Relaxed point defects in CoV4Mn5 (P4/m)

Each is one defect in a periodic cell, named by the atoms that it adds and removes. Nearby atoms may have rearranged, and its site needn't be the most stable one. Unless it was free, the lattice is the bulk crystal's, which may come from another functional.

One V vacancy (Co6Mn30V23, net moment 36.5 μB), relaxed in r2SCAN:
59
Lattice="-6.5685 -6.5685 0 6.5685 -6.5685 0 0 6.5685 8.9627" pbc="T T T"
V -1.332 -10.535 0.015
V 1.267 -9.145 0.015
V -2.616 -7.873 0.015
V 3.927 -7.873 0.015
Co -0.036 -6.55 0.014
Co 6.49 -6.583 0.015
V 2.568 -5.249 0.015
V -1.329 -3.955 0.015
V 1.279 -2.578 0.015
Mn 0.676 -11.23 1.438
Mn -4.653 -7.118 1.439
Mn -0.67 -8.487 1.513
Mn 1.898 -7.197 1.509
Mn -1.999 -5.903 1.485
Mn 4.599 -5.922 1.51
Mn 0.608 -4.622 1.51
Mn -3.34 -3.332 1.47
Mn 3.255 -3.269 1.506
Mn -0.677 -1.927 1.514
V 1.277 -9.167 3.001
V -2.635 -7.856 2.997
Co -0.038 -6.554 2.999
V -3.994 -5.251 3.032
V 2.571 -5.248 2.994
V -1.34 -3.959 3.005
V 5.242 -3.959 2.992
V 1.279 -2.578 2.993
V -2.639 -1.305 2.999
Co -0.022 0.014 2.99
Mn -0.669 -8.491 4.497
Mn 1.897 -7.2 4.493
Mn -1.958 -5.92 4.506
Mn 0.607 -4.622 4.497
Mn -3.313 -3.269 4.505
Mn 3.256 -3.269 4.487
Mn -0.669 -1.923 4.495
Mn 1.897 -0.631 4.499
Mn -1.958 0.648 4.486
Mn 0.607 1.946 4.495
Co -0.022 -6.554 6.002
V 2.574 -5.251 5.96
V -1.326 -3.959 6.001
V -5.289 -2.578 5.999
V 1.277 -2.599 5.991
V -2.635 -1.288 5.995
V 3.929 -1.305 5.993
Co -0.037 0.014 5.993
V 2.571 1.321 5.998
V -1.34 2.61 5.987
Mn -3.313 -3.269 7.487
Mn 3.228 -3.333 7.522
Mn -0.67 -1.919 7.479
Mn 1.898 -0.628 7.483
Mn 4.598 0.646 7.482
Mn -1.999 0.665 7.507
Mn 0.608 1.946 7.482
Mn -0.677 4.642 7.478
Mn 0.675 -4.661 7.553
Mn -4.653 -0.548 7.554

One Mn vacancy (Co6Mn29V24, net moment 33 μB), relaxed in r2SCAN:
59
Lattice="-6.5685 -6.5685 0 6.5685 -6.5685 0 0 6.5685 8.9627" pbc="T T T"
V 1.365 -9.19 0.028
V 3.947 -7.933 0.028
V -3.947 -5.204 0.028
V -1.365 -3.947 0.028
Mn 0.605 -11.227 1.494
Mn -0.624 -8.514 1.494
Mn -4.623 -7.192 1.494
Mn 1.91 -7.173 1.494
Mn -1.91 -5.964 1.494
Mn 4.623 -5.945 1.494
Mn 0.624 -4.623 1.494
Mn 3.284 -3.284 1.494
Mn -0.605 -1.91 1.494
V 1.365 -9.19 2.96
V -2.607 -7.866 2.99
Co 0 -6.569 2.992
V 2.607 -5.271 2.99
V -3.947 -5.204 2.96
V 5.271 -3.962 2.99
V -1.365 -3.947 2.96
V 1.298 -2.607 2.99
V -2.621 -1.365 2.96
Co 0 0 2.992
Mn -0.635 -8.502 4.476
Mn 1.933 -7.22 4.478
Mn -1.933 -5.917 4.478
Mn 0.635 -4.635 4.476
Mn -3.284 -3.284 4.529
Mn 3.284 -3.284 4.477
Mn -0.652 -1.933 4.478
Mn 1.934 -0.635 4.476
Mn -1.934 0.635 4.476
Mn 0.652 1.933 4.478
Co 0 -6.569 5.975
V 2.604 -5.262 5.976
V -1.306 -3.964 5.974
V -5.262 -2.604 5.974
V 1.306 -2.604 5.976
V -2.604 -1.306 5.974
V 3.964 -1.306 5.976
Co 0 0 5.975
V 2.604 1.306 5.974
V -1.306 2.604 5.976
Mn 3.284 -3.284 7.422
Mn 0.652 -4.635 7.472
Mn -3.284 -3.284 7.474
Mn -0.635 -1.934 7.474
Mn 1.933 -0.652 7.472
Mn -4.635 -0.635 7.474
Mn 4.635 0.635 7.474
Mn -1.933 0.652 7.472
Mn 0.635 1.934 7.474
Mn -0.652 4.635 7.472
Co 0 -6.569 8.958
V -1.298 -3.962 8.961
V -2.607 -1.298 8.961
Co 0 0 8.958
V 2.607 1.298 8.961
V 1.298 3.962 8.961

One Co vacancy (Co5Mn30V24, net moment 31.8 μB), relaxed in r2SCAN:
59
Lattice="-6.5685 -6.5685 0 6.5685 -6.5685 0 0 6.5685 8.9627" pbc="T T T"
V -1.329 -10.497 0
V 1.292 -9.184 0
V -2.616 -7.861 0
V 3.928 -7.898 0
Co 0 -6.569 0
V 2.616 -5.276 0
V -3.928 -5.239 0
V -1.292 -3.953 0
V 1.329 -2.64 0
Mn 0.619 -11.261 1.462
Mn -0.646 -8.498 1.494
Mn -4.693 -7.188 1.462
Mn 1.93 -7.214 1.494
Mn -1.93 -5.923 1.494
Mn 4.693 -5.949 1.462
Mn 0.646 -4.639 1.494
Mn -3.284 -3.284 1.5
Mn 3.284 -3.284 1.5
Mn -0.619 -1.876 1.462
V 1.303 -9.18 2.982
V -2.612 -7.872 2.982
Co 0 -6.569 2.985
V -3.972 -5.264 2.986
V 2.612 -5.265 2.982
V -1.303 -3.957 2.982
V 5.264 -3.972 2.986
V 1.304 -2.596 2.986
V -2.596 -1.304 2.986
Co 0 0 3.035
Mn -0.643 -8.505 4.474
Mn 1.937 -7.212 4.474
Mn -1.937 -5.925 4.474
Mn 0.643 -4.632 4.474
Mn -3.284 -3.284 4.481
Mn 3.284 -3.284 4.481
Mn -0.643 -1.937 4.489
Mn 1.937 -0.643 4.489
Mn -1.937 0.643 4.489
Mn 0.643 1.937 4.489
Co 0 -6.569 5.928
V 2.596 -5.264 5.977
V -1.304 -3.972 5.977
V -5.264 -2.596 5.977
V 1.303 -2.612 5.98
V -2.612 -1.303 5.98
V 3.972 -1.304 5.977
Co 0 0 5.978
V 2.612 1.303 5.98
V -1.303 2.612 5.98
Mn 0.619 -4.693 7.501
Mn -3.284 -3.284 7.463
Mn 3.284 -3.284 7.463
Mn -0.646 -1.93 7.468
Mn -4.693 -0.619 7.501
Mn 1.93 -0.646 7.468
Mn -1.93 0.646 7.468
Mn 4.693 0.619 7.501
Mn 0.646 1.93 7.468
Mn -0.619 4.693 7.501
